Relaxed crystal structures

BaSb2N4 (P21), relaxed in r2SCAN+rVV10:
{"group": "P2_1", "cell": {"a": 9.192, "b": 9.813, "c": 5.706, "beta": 91.91}, "sites": [["Ba", "2a", 0.4991, 0, 0.2436], ["Ba", "2a", 0.0321, 0.9974, 0.1942], ["Sb", "2a", 0.1899, 0.8296, 0.7099], ["Sb", "2a", 0.8003, 0.8371, 0.7396], ["Sb", "2a", 0.7058, 0.6639, 0.2318], ["Sb", "2a", 0.6803, 0.1696, 0.8018], ["N", "2a", 0.2635, 0.1656, 0.4215], ["N", "2a", 0.7376, 0.3258, 0.6099], ["N", "2a", 0.3411, 0.4845, 0.3314], ["N", "2a", 0.2822, 0.9769, 0.895], ["N", "2a", 0.1562, 0.2841, 0.9287], ["N", "2a", 0.2145, 0.6564, 0.8875], ["N", "2a", 0.4844, 0.2273, 0.898], ["N", "2a", 0.9921, 0.9096, 0.6579]]}

BaSb2N4 (Pnma), relaxed in r2SCAN+rVV10:
{"group": "Pnma", "cell": {"a": 10.27, "b": 3.228, "c": 11.694}, "sites": [["Ba", "4c", 0.7552, 0.25, 0.6534], ["Sb", "4c", 0.4228, 0.25, 0.1032], ["Sb", "4c", 0.4334, 0.25, 0.6068], ["N", "4c", 0.2022, 0.25, 0.14], ["N", "4c", 0.1095, 0.25, 0.4881], ["N", "4c", 0.5236, 0.25, 0.7853], ["N", "4c", 0.4344, 0.25, 0.4245]]}

BaSb2O4 (Pbcn), relaxed in r2SCAN+rVV10:
{"group": "Pbcn", "cell": {"a": 5.585, "b": 12.3, "c": 7.103}, "sites": [["Ba", "4c", 0, 0.8879, 0.25], ["Sb", "4c", 0, 0.2058, 0.25], ["Sb", "4c", 0, 0.572, 0.25], ["O", "8d", 0.8339, 0.0927, 0.0972], ["O", "8d", 0.3305, 0.1771, 0.088]]}

BaSb2O4 (C2/c), relaxed in r2SCAN+rVV10:
{"group": "C2/c", "cell": {"a": 9.755, "b": 5.6, "c": 8.898, "beta": 95.66}, "sites": [["Ba", "4e", 0, 0.4743, 0.25], ["Sb", "8f", 0.3216, 0.4956, 0.0565], ["O", "8f", 0.2845, 0.3194, 0.8634], ["O", "8f", 0.3607, 0.8454, 0.961]]}

SrSb2O4 (C2/c), relaxed in r2SCAN+rVV10:
{"group": "C2/c", "cell": {"a": 9.661, "b": 5.592, "c": 8.016, "beta": 93.94}, "sites": [["Sr", "4e", 0, 0.4796, 0.25], ["Sb", "8f", 0.3242, 0.4966, 0.0661], ["O", "8f", 0.2923, 0.3122, 0.8451], ["O", "8f", 0.3634, 0.857, 0.9739]]}

BaSb2O4 (Pccn), relaxed in r2SCAN+rVV10:
{"group": "Pccn", "cell": {"a": 10.231, "b": 5.583, "c": 8.596}, "sites": [["Ba", "4d", 0.25, 0.75, 0.2229], ["Sb", "8e", 0.0642, 0.2451, 0.0582], ["O", "8e", 0.0426, 0.0678, 0.857], ["O", "8e", 0.1092, 0.5951, 0.9553]]}

BaSb2O4 (P-1), relaxed in r2SCAN:
{"group": "P-1", "cell": {"a": 5.258, "b": 4.957, "c": 5.542, "alpha": 88.39, "beta": 116.27, "gamma": 87.36}, "sites": [["Ba", "1h", 0.5, 0.5, 0.5], ["Sb", "2i", 0.8544, 0.1023, 0.1856], ["O", "2i", 0.2253, 0.1095, 0.1774], ["O", "2i", 0.074, 0.2382, 0.602]]}

BaSb2O4 (C2/c), relaxed in r2SCAN+rVV10:
{"group": "C2/c", "cell": {"a": 30.334, "b": 5.587, "c": 8.666, "beta": 91.8}, "sites": [["Ba", "4e", 0, 0.9726, 0.25], ["Ba", "8f", 0.3344, -0.0008, 0.7855], ["Sb", "8f", 0.2714, 0.4951, 0.9443], ["Sb", "8f", 0.3957, 0.502, 0.9589], ["Sb", "8f", 0.4403, 0.9923, 0.0734], ["O", "8f", 0.2647, 0.3177, 0.1431], ["O", "8f", 0.287, 0.8444, 0.0486], ["O", "8f", 0.4045, 0.6828, 0.1571], ["O", "8f", 0.3817, 0.1535, 0.06], ["O", "8f", 0.4304, 0.8197, 0.8741], ["O", "8f", 0.4542, 0.3455, 0.9743]]}

BaSb2O4 (C2221), relaxed in r2SCAN+rVV10:
{"group": "C222_1", "cell": {"a": 9.499, "b": 5.607, "c": 18.465}, "sites": [["Ba", "4a", 0.5407, 0, 0], ["Ba", "4b", 0, 0.4249, 0.25], ["Sb", "8c", 0.8428, 0.9495, 0.1517], ["Sb", "8c", 0.704, 0.4561, 0.103], ["O", "8c", 0.8149, 0.7675, 0.0613], ["O", "8c", 0.7272, 0.6308, 0.1943], ["O", "8c", 0.8904, 0.2973, 0.1057], ["O", "8c", 0.6576, 0.109, 0.1483]]}

BaSb2O4 (P-1), relaxed in r2SCAN+rVV10:
{"group": "P-1", "cell": {"a": 5.514, "b": 5.605, "c": 18.516, "alpha": 93.3, "beta": 90.84, "gamma": 120.48}, "sites": [["Ba", "2i", 0.5574, 0.5054, 0.1278], ["Ba", "2i", 0.5251, 0.4636, 0.3777], ["Sb", "2i", 0.136, 0.8166, 0.9776], ["Sb", "2i", 0.1915, 0.8026, 0.2797], ["Sb", "2i", 0.905, 0.1568, 0.2305], ["Sb", "2i", 0.8573, 0.1698, 0.4737], ["O", "2i", 0.0959, 0.9952, 0.0672], ["O", "2i", 0.236, 0.5278, 0.023], ["O", "2i", 0.1198, 0.5673, 0.1894], ["O", "2i", 0.9685, 0.3801, 0.322], ["O", "2i", 0.278, 0.1843, 0.2335], ["O", "2i", 0.8205, 0.7763, 0.2759], ["O", "2i", 0.9206, 0.0434, 0.5659], ["O", "2i", 0.7711, 0.4833, 0.52]]}

BaSb2O4 (C2/c), relaxed in r2SCAN:
{"group": "C2/c", "cell": {"a": 5.774, "b": 9.332, "c": 9.685, "beta": 95.43}, "sites": [["Ba", "4e", 0, 0.4856, 0.25], ["Sb", "8f", 0.9843, 0.8352, 0.0434], ["O", "8f", 0.8154, 0.7662, 0.8716], ["O", "8f", 0.1942, 0.9855, 0.942]]}

BaSb2O4 (C2/c), relaxed in r2SCAN:
{"group": "C2/c", "cell": {"a": 9.804, "b": 5.625, "c": 9.047, "beta": 95.18}, "sites": [["Ba", "4e", 0, 0.4723, 0.25], ["Sb", "8f", 0.3202, 0.4956, 0.0543], ["O", "8f", 0.2841, 0.3194, 0.8654], ["O", "8f", 0.3604, 0.8451, 0.9595]]}
